Relaxed structures from a DFT study of HCO adsorbed on Sc/Si-terminated ScSi(010) (axes c < a < b)

They can include metastable forms and reference structures, such as a clean host or a free molecule. Learned potentials proposed many of the starting structures, and made any amorphous part.

A slab (CHOSc32Si32), relaxed in rev-vdW-DF2 with the first 32 atoms held:
67
Lattice="10.8048 0 0 -0.896 10.7675 0 0 0 22.5" pbc="T T F"
Sc 0.619 0.673 6
Sc 6.022 0.673 6
Sc 3.096 3.365 6
Sc 8.499 3.365 6
Sc 0.171 6.057 6
Sc 5.574 6.057 6
Sc 2.648 8.749 6
Sc 8.051 8.749 6
Si 3.321 0.673 6.562
Si 8.723 0.673 6.562
Si 0.395 3.365 6.562
Si 5.798 3.365 6.562
Si 2.873 6.057 6.562
Si 8.275 6.057 6.562
Si -0.053 8.749 6.562
Si 5.35 8.749 6.562
Si 4.559 2.019 8.182
Si 9.961 2.019 8.182
Si 1.634 4.711 8.182
Si 7.036 4.711 8.182
Si 4.111 7.403 8.182
Si 9.514 7.403 8.182
Si 1.186 10.095 8.182
Si 6.588 10.095 8.182
Sc 1.858 2.019 8.744
Sc 7.26 2.019 8.744
Sc 4.335 4.711 8.744
Sc 9.738 4.711 8.744
Sc 1.41 7.403 8.744
Sc 6.812 7.403 8.744
Sc 3.887 10.095 8.744
Sc 9.289 10.095 8.744
Sc 4.513 2.007 10.933
Sc 9.956 2.024 10.942
Sc 1.668 4.713 10.945
Sc 7.018 4.728 10.924
Sc 9.523 7.45 10.933
Sc 1.183 10.098 10.941
Sc 6.589 10.06 10.946
Sc 4.13 7.386 10.954
Si 7.195 1.959 11.429
Si 9.792 4.782 11.429
Si 1.842 2.032 11.519
Si 4.338 4.694 11.53
Si 1.425 7.402 11.496
Si 6.83 7.401 11.53
Si 3.89 10.081 11.496
Si 9.276 10.11 11.519
Si 8.441 3.418 12.775
Si 0.657 0.639 13.11
Si 6.028 0.647 13.164
Si 3.059 3.353 13.202
Si 5.592 6.041 13.212
Si 0.198 6.053 13.163
Si 2.664 8.735 13.169
Si 8.061 8.787 13.202
Sc 3.329 0.655 13.586
Sc 5.817 3.325 13.576
Sc 2.88 6.046 13.601
Sc 8.317 6.04 13.578
Sc -0.033 8.743 13.586
Sc 5.361 8.742 13.601
Sc 8.78 0.889 13.729
Sc 0.185 3.292 13.727
C 8.642 3.238 14.612
O 9.631 2.325 15.065
H 8.092 3.751 15.428

A slab (CHOSc32Si32), relaxed in rev-vdW-DF2 with the first 32 atoms held:
67
Lattice="10.8048 0 0 -0.896 10.7675 0 0 0 22.5" pbc="T T F"
Sc 0.619 0.673 6
Sc 6.022 0.673 6
Sc 3.096 3.365 6
Sc 8.499 3.365 6
Sc 0.171 6.057 6
Sc 5.574 6.057 6
Sc 2.648 8.749 6
Sc 8.051 8.749 6
Si 3.321 0.673 6.562
Si 8.723 0.673 6.562
Si 0.395 3.365 6.562
Si 5.798 3.365 6.562
Si 2.873 6.057 6.562
Si 8.275 6.057 6.562
Si -0.053 8.749 6.562
Si 5.35 8.749 6.562
Si 4.559 2.019 8.182
Si 9.961 2.019 8.182
Si 1.634 4.711 8.182
Si 7.036 4.711 8.182
Si 4.111 7.403 8.182
Si 9.514 7.403 8.182
Si 1.186 10.095 8.182
Si 6.588 10.095 8.182
Sc 1.858 2.019 8.744
Sc 7.26 2.019 8.744
Sc 4.335 4.711 8.744
Sc 9.738 4.711 8.744
Sc 1.41 7.403 8.744
Sc 6.812 7.403 8.744
Sc 3.887 10.095 8.744
Sc 9.289 10.095 8.744
Sc 9.939 2.013 10.934
Sc 7.04 4.725 10.944
Sc 4.117 7.402 10.939
Sc 9.528 7.4 10.934
Sc 1.183 10.076 10.936
Sc 6.585 10.117 10.931
Sc 4.547 2.017 10.956
Sc 1.642 4.703 10.952
Si 1.836 2.001 11.458
Si 7.243 2.031 11.528
Si 4.341 4.709 11.488
Si 9.74 4.707 11.508
Si 1.419 7.388 11.528
Si 6.819 7.417 11.46
Si 3.884 10.091 11.505
Si 9.286 10.091 11.484
Si 0.616 0.667 13.142
Si 3.051 3.313 13.111
Si 5.645 6.106 13.115
Si 8.05 8.747 13.138
Si 6.016 0.669 13.168
Si 8.484 3.366 13.168
Si 0.181 6.05 13.173
Si 2.65 8.736 13.167
Sc 3.313 0.673 13.588
Sc 8.731 0.656 13.579
Sc 0.391 3.348 13.579
Sc 8.274 6.063 13.591
Sc 5.356 8.731 13.574
Sc -0.069 8.755 13.579
Sc 5.706 3.442 13.687
Sc 2.955 5.967 13.75
C 4.522 4.635 14.992
H 4.56 3.561 15.482
O 3.757 5.484 15.6

A slab (CHOSc32Si32), relaxed in rev-vdW-DF2 with the first 32 atoms held:
67
Lattice="10.8048 0 0 -0.896 10.7675 0 0 0 22.5" pbc="T T F"
Sc 0.619 0.673 6
Sc 6.022 0.673 6
Sc 3.096 3.365 6
Sc 8.499 3.365 6
Sc 0.171 6.057 6
Sc 5.574 6.057 6
Sc 2.648 8.749 6
Sc 8.051 8.749 6
Si 3.321 0.673 6.562
Si 8.723 0.673 6.562
Si 0.395 3.365 6.562
Si 5.798 3.365 6.562
Si 2.873 6.057 6.562
Si 8.275 6.057 6.562
Si -0.053 8.749 6.562
Si 5.35 8.749 6.562
Si 4.559 2.019 8.182
Si 9.961 2.019 8.182
Si 1.634 4.711 8.182
Si 7.036 4.711 8.182
Si 4.111 7.403 8.182
Si 9.514 7.403 8.182
Si 1.186 10.095 8.182
Si 6.588 10.095 8.182
Sc 1.858 2.019 8.744
Sc 7.26 2.019 8.744
Sc 4.335 4.711 8.744
Sc 9.738 4.711 8.744
Sc 1.41 7.403 8.744
Sc 6.812 7.403 8.744
Sc 3.887 10.095 8.744
Sc 9.289 10.095 8.744
Sc 7.052 4.669 10.897
Sc 4.068 7.415 10.897
Sc 9.545 7.418 10.942
Sc 6.601 10.127 10.942
Sc 4.568 1.955 10.953
Sc 9.953 2.063 10.952
Sc 1.57 4.715 10.953
Sc 1.23 10.09 10.952
Si 4.245 4.613 11.397
Si 1.855 2.016 11.499
Si 7.256 2.015 11.542
Si 9.712 4.749 11.549
Si 1.406 7.398 11.542
Si 6.854 7.448 11.46
Si 3.927 10.072 11.549
Si 9.316 10.123 11.468
Si 5.512 5.989 12.712
Si 8.12 8.824 13.084
Si 6.042 0.628 13.234
Si 0.629 0.684 13.162
Si 3.094 3.362 13.169
Si 8.485 3.41 13.194
Si 0.126 6.074 13.234
Si 2.694 8.739 13.194
Sc 3.328 0.678 13.6
Sc 8.74 0.691 13.596
Sc 0.399 3.373 13.6
Sc 5.799 3.459 13.586
Sc 2.967 6.066 13.587
Sc -0.036 8.767 13.596
Sc 7.997 6.135 13.761
Sc 5.45 8.478 13.761
C 5.589 6.075 14.592
O 6.521 7.086 15.015
H 5.087 5.527 15.414
